Relaxed surfaces of LiPdH2 (I41/amd)

Miller indices refer to the conventional cell with roughly a = 3.9 Å, c = 8.7 Å. A slab's termination, or an adsorbate's site, needn't be the most stable one. Unless it was free, the lattice is the bulk crystal's, which may come from another functional.

A (101) slab (12 H, 6 Li and 6 Pd atoms), relaxed in r2SCAN:
24
Lattice="3.9272 0 0 -1.9636 4.6811 0 0 0 24.0838" pbc="T T F"
Li 1.964 2.041 7.232
H 0 2.274 7.363
Pd 0 3.843 8.124
H 1.964 4.152 8.057
H 1.964 0.79 8.777
Pd 0 1.099 8.891
H 0 2.679 9.764
Li 1.964 3.101 9.816
Li 1.964 0.333 10.695
H 0 0.561 10.827
Pd 0 2.204 11.59
H 1.964 2.479 11.756
H 0 3.869 12.328
Pd 1.964 4.145 12.494
H 0 1.107 13.257
Li 1.964 1.334 13.389
Li 0 3.247 14.268
H 1.964 3.67 14.32
Pd 0 0.569 15.192
H 1.964 0.877 15.307
H 0 2.196 16.027
Pd 1.964 2.506 15.96
H 1.964 4.074 16.721
Li 0 4.308 16.851

A (112) slab (20 H, 10 Li and 10 Pd atoms), relaxed in r2SCAN:
40
Lattice="5.0763 0 0 0 5.554 0 0 0 25.5625" pbc="T T F"
H 2.132 0.201 7.269
H 4.67 1.187 7.269
Li 3.637 2.686 8.037
Li 1.099 4.257 8.037
Pd 3.594 0.027 8.229
Pd 1.056 1.361 8.229
H 2.521 1.527 9.195
H 5.059 5.415 9.195
H 0.561 2.698 9.294
H 3.099 4.245 9.294
Pd 2.052 2.788 10.45
Pd 4.59 4.154 10.45
Li 4.63 1.399 10.479
Li 2.092 5.544 10.479
H 3.603 2.846 11.402
H 1.065 4.096 11.402
H 4.071 0.006 11.811
H 1.533 1.383 11.811
Pd 0.519 0.03 12.781
Pd 3.057 1.359 12.781
Li 0.519 2.793 12.781
Li 3.057 4.149 12.781
H 2.043 0.006 13.752
H 4.581 1.383 13.752
H 2.511 2.846 14.161
H 5.049 4.096 14.161
Li 1.484 1.399 15.083
Pd 4.062 2.788 15.113
Pd 1.524 4.154 15.113
Li 4.022 5.544 15.083
H 0.476 2.698 16.269
H 3.015 4.245 16.269
H 3.593 1.527 16.367
H 1.055 5.415 16.367
Pd 2.52 0.027 17.334
Pd 5.058 1.361 17.334
Li 2.476 2.686 17.526
Li 5.015 4.257 17.526
H 3.982 0.201 18.293
H 1.444 1.187 18.293

A (213) slab (28 H, 14 Li and 14 Pd atoms), relaxed in r2SCAN:
56
Lattice="5.0763 0 0 1.5191 8.6492 0 0 0 25.5206" pbc="T T F"
H 3.541 8.195 7.358
H 4.582 0.573 7.591
Li 2.598 6.434 7.765
H 2.556 4.392 8.17
Pd 5.057 7.89 8.238
Pd 1.017 0.503 8.52
Li 3.585 1.986 8.594
H 4.584 6.257 8.913
Li 1.093 3.462 9.104
H 1.422 7.446 9.084
H 2.492 0.515 9.455
Pd 3.554 4.615 9.508
H 0.56 1.57 9.808
Pd 6.027 5.975 10.059
Li 3.559 7.317 10.348
H 3.089 2.997 10.409
H 5.046 4.433 10.57
Li 4.577 0.086 10.674
Pd 2.06 1.436 11.004
H 2.45 5.808 11.013
Pd 4.58 2.772 11.401
H 5.521 7.095 11.748
Li 2.045 4.078 11.842
H 3.634 1.318 11.923
H 3.128 8.455 11.934
H 1.057 2.432 12.241
Li 4.56 5.399 12.269
Pd 2.028 6.785 12.579
Pd 4.587 8.102 12.942
Li 0.535 0.839 13.251
H 4.038 3.806 13.28
H 1.461 4.92 13.597
H 3.486 6.432 13.587
Li 3.05 2.16 13.678
H 6.169 7.792 13.772
Pd 5.591 3.466 14.12
H 2.645 0.43 14.507
Pd 3.035 4.802 14.516
Li 5.594 6.152 14.847
H 5.125 1.805 14.951
H 2.006 3.241 15.112
Li 3.055 7.571 15.173
Pd 4.144 0.263 15.462
H 4.535 4.668 15.712
Pd 1.541 1.623 16.013
H 2.603 5.723 16.066
Li 4.002 2.776 16.417
H 5.192 7.441 16.436
H 2.03 8.63 16.608
Li 1.51 4.252 16.927
Pd 4.078 5.735 17.001
Pd 1.557 6.998 17.283
H 2.539 1.846 17.351
Li 4.016 8.453 17.756
H 5.589 5.665 17.93
H 3.073 6.692 18.163

A (107) slab (36 H, 18 Li and 18 Pd atoms), relaxed in r2SCAN:
72
Lattice="3.9272 0 0 -1.9636 14.3872 0 0 0 25.5893" pbc="T T F"
H 1.963 13.002 7.061
Li 0 13.003 7.233
Pd 0 0.322 7.625
H 1.964 0.599 7.697
H 1.964 9.889 8.028
Li 0 10.011 8.204
Li 0 3.527 8.381
Pd 1.965 11.766 8.553
H 0 1.642 8.707
H 1.964 3.562 8.688
H 0 11.856 8.838
Pd 1.964 1.78 9.166
H 1.964 6.088 9.513
Pd 1.963 8.807 9.478
Li 0 6.579 9.716
H -0.001 8.675 9.702
Li 1.964 14.215 9.993
H 1.964 0.153 10.168
Pd 1.964 4.493 10.211
H 1.961 12.333 10.277
H 1.963 2.741 10.64
H 0 4.59 10.584
Pd 0 12.38 10.6
Li 0 2.495 11.053
H 1.964 8.708 11.23
Li 1.964 10.675 11.155
H 0 10.734 11.49
Pd 0 8.837 11.558
Li 1.963 6.914 11.797
Pd 1.964 0.554 11.858
H 1.963 4.967 12.026
H 0 0.722 12.065
H 0 7.022 12.247
Pd 0 5.06 12.326
H 0 12.921 12.285
Li 1.964 13.091 12.563
Li 1.964 3.192 13.026
H 0 3.361 13.305
H 0 9.261 13.342
Pd 0 11.223 13.263
H 1.963 1.174 13.524
H 1.964 11.316 13.564
Pd 0 1.342 13.731
Li 1.964 9.369 13.792
Pd 0 7.446 14.032
H 0 5.549 14.099
Li 1.963 5.608 14.434
H 1.963 7.575 14.359
Li 0 13.788 14.536
H 1.964 13.542 14.949
Pd 0 3.903 14.99
H 0 11.693 15.006
H 1.966 3.949 15.312
H -0.001 1.743 15.422
Pd 1.963 11.79 15.379
Li 1.963 2.068 15.597
H 0.001 7.608 15.887
Li 0 9.704 15.873
Pd 1.964 7.476 16.111
H 1.964 10.195 16.077
Pd 0 0.116 16.424
H 0 4.427 16.751
H 1.963 0.253 16.882
H 1.963 12.721 16.901
Pd 1.963 4.517 17.037
Li 0 12.755 17.209
Li 0 6.272 17.386
H 1.964 6.394 17.561
H 0 1.297 17.892
Pd 1.964 1.574 17.965
Li 0 3.28 18.356
H 1.964 3.281 18.529

A (107) slab (56 H, 28 Li and 28 Pd atoms), relaxed in r2SCAN:
112
Lattice="3.9272 0 0 -1.9636 14.3872 0 0 0 31.389" pbc="T T F"
H 1.964 13.049 6.963
Li 0 13.023 7.126
Pd 0 0.35 7.579
H 1.964 0.627 7.664
H 1.964 9.869 8.046
Li 0 9.984 8.225
Pd 1.964 11.772 8.449
Li 0 3.523 8.462
H 0 1.64 8.692
H 0 11.869 8.721
H 1.964 3.558 8.794
Pd 1.964 1.773 9.174
Pd 1.964 8.69 9.447
H 1.964 6.044 9.681
H 0 8.562 9.656
Li 0 6.496 9.803
Li 1.964 14.249 9.938
H 1.964 0.132 10.149
H 1.964 12.364 10.161
Pd 1.964 4.43 10.36
Pd 0 12.447 10.459
H 1.964 2.637 10.726
H 0 4.534 10.754
Li 1.964 10.662 10.972
Li 0 2.487 11.13
H 1.964 8.649 11.223
H 0 10.695 11.335
Pd 0 8.749 11.531
Pd 1.964 0.596 11.846
Li 1.964 6.837 11.79
H 0 0.719 12.081
H 1.964 4.903 12.187
H 0.001 12.949 12.154
H 0 6.999 12.311
Li 1.964 13.097 12.426
Pd 0 5.006 12.504
Pd 0 11.211 13.036
Li 1.964 3.162 13.155
H 0 9.286 13.249
H 1.964 11.295 13.319
H 1.964 1.201 13.523
H 0 3.257 13.465
Li 1.964 9.302 13.495
Pd 0 1.316 13.795
Pd 0 7.457 14.123
H 0 5.515 14.295
H 1.964 7.57 14.437
Li 0 13.778 14.411
Li 1.964 5.647 14.601
H 1.964 13.883 14.674
H 0 11.789 14.751
Pd 1.964 11.875 15.019
Pd 0 3.83 15.198
H 0 1.879 15.493
H 1.964 3.921 15.538
Li 0 9.971 15.58
Li 1.964 1.939 15.809
H 0 7.989 15.851
H 1.964 10.031 15.896
Pd 1.964 8.08 16.191
Pd 0 0.035 16.37
H 1.963 0.121 16.638
H 1.964 12.415 16.715
Li 0 6.263 16.788
H 0 4.34 16.952
Li 0 12.519 16.978
H 1.964 6.395 17.094
Pd 1.964 4.453 17.266
Pd 1.963 10.594 17.594
Li 0 2.608 17.894
H 1.963 8.653 17.924
H 0 10.709 17.866
H 0 0.615 18.07
H 1.964 2.624 18.14
Li 0 8.748 18.234
Pd 1.964 0.699 18.353
Pd 1.963 6.904 18.885
Li 1.963 13.2 18.963
H 1.963 4.911 19.078
H 0 7.007 19.202
H -0.001 13.348 19.235
H 1.963 11.191 19.308
Pd 0 11.314 19.543
Li 0 5.073 19.599
Pd 1.963 3.161 19.858
H 1.964 1.215 20.054
H 0 3.261 20.166
Li 1.964 9.422 20.259
Li 0 1.248 20.417
H 1.963 7.376 20.635
H 0 9.273 20.663
Pd 0 13.851 20.93
Pd 0 7.48 21.029
H 0 11.778 21.24
H 1.963 13.933 21.228
Li 1.963 12.049 21.451
Li 1.963 5.414 21.586
H 1.963 3.348 21.733
H 0 5.866 21.708
Pd 0 3.22 21.942
Pd 0 10.137 22.215
H 0 8.352 22.595
H 1.963 0.041 22.668
H 1.963 10.27 22.697
Pd 0 0.138 22.94
Li 1.963 8.387 22.927
Li 1.963 1.926 23.164
H 0 2.041 23.343
H 0 11.283 23.725
Pd 1.963 11.56 23.81
Li 0 13.275 24.263
H 1.963 13.248 24.426

A (118) slab (44 H, 22 Li and 22 Pd atoms), relaxed in r2SCAN:
88
Lattice="5.554 0 0 2.777 11.893 0 0 0 25.1091" pbc="T T F"
H 2.887 9.635 7.046
H 5.515 0.482 7.224
Li 4.319 11.245 7.246
H 1.311 5.27 7.713
Pd 7.295 10.965 7.675
H 1.358 2.501 7.821
Li 5.426 3.97 7.819
Li 6.893 8.407 7.768
Pd 2.459 3.982 8.149
H 5.712 10.079 8.142
Pd 3.995 8.965 8.397
H 3.907 3.082 8.556
H 5.485 7.355 8.618
Pd 5.729 1.428 8.665
Li 2.908 1.477 8.737
H 4.393 0.254 8.969
Li 3.984 6.247 9.128
H 2.747 7.859 9.062
Pd 6.724 6.22 9.212
H 2.478 5.1 9.485
H 1.56 0.256 9.619
Pd 5.57 10.869 9.893
Li 2.804 10.801 9.955
H 5.403 4.979 10.113
H 4.041 9.276 10.17
Pd 4.25 3.541 10.322
H 5.646 2.108 10.405
Li 1.382 3.596 10.391
Li 5.535 8.194 10.606
H 6.808 9.729 10.665
Pd 2.728 8.18 10.811
H 6.995 6.917 10.919
H 2.91 2.486 11.045
Pd 1.371 0.992 11.286
Li 4.189 0.99 11.317
H 5.431 11.582 11.489
H 4.251 6.94 11.631
Li 2.8 5.639 11.787
Pd 5.547 5.645 11.833
H 4.111 4.113 12.015
H 8.259 11.594 12.147
Li 4.167 10.241 12.283
Pd 6.928 10.276 12.375
H 1.334 4.565 12.538
H 2.832 8.751 12.571
Pd 2.791 3.04 12.734
Li 5.553 3.076 12.826
H 1.461 1.722 12.962
H 5.608 9.203 13.094
Pd 4.172 7.671 13.276
Li 6.92 7.678 13.322
H 5.469 6.376 13.478
H 4.288 1.735 13.62
Li 2.754 0.433 13.792
Pd 5.571 0.431 13.824
H 6.809 10.831 14.064
H 2.724 6.4 14.19
Pd 1.438 5.136 14.298
H 2.911 3.587 14.444
Li 4.184 5.123 14.503
Li 2.784 9.721 14.718
H 4.073 11.208 14.704
Pd 5.469 9.775 14.787
H 5.678 4.041 14.939
H 4.316 8.337 14.996
Pd 4.15 2.448 15.216
Li 1.361 2.516 15.154
H 5.382 1.168 15.49
H 7.241 8.217 15.624
Pd 2.995 7.097 15.897
H 1.418 5.458 16.047
Li 5.736 7.069 15.981
H 2.549 1.169 16.14
Li 6.811 11.839 16.372
Pd 3.991 11.889 16.444
H 4.235 5.961 16.491
H 5.812 10.234 16.553
Pd 5.724 4.351 16.712
H 4.008 3.237 16.967
Pd 7.26 9.335 16.96
Li 2.826 4.91 17.342
Li 4.294 9.346 17.29
H 2.808 10.815 17.288
Pd 2.425 2.352 17.434
H 2.855 8.047 17.396
H 1.428 0.941 17.885
Li 5.4 2.071 17.863
H 1.278 3.682 18.063
